Relaxed crystal structures

Nb2Be2Ge (P4/mbm), relaxed in r2SCAN:
{"group": "P4/mbm", "cell": {"a": 6.04, "c": 3.607}, "sites": [["Nb", "4g", 0.1798, 0.6798, 0], ["Ge", "2b", 0, 0, 0.5], ["Be", "4h", 0.3818, 0.8818, 0.5]]}
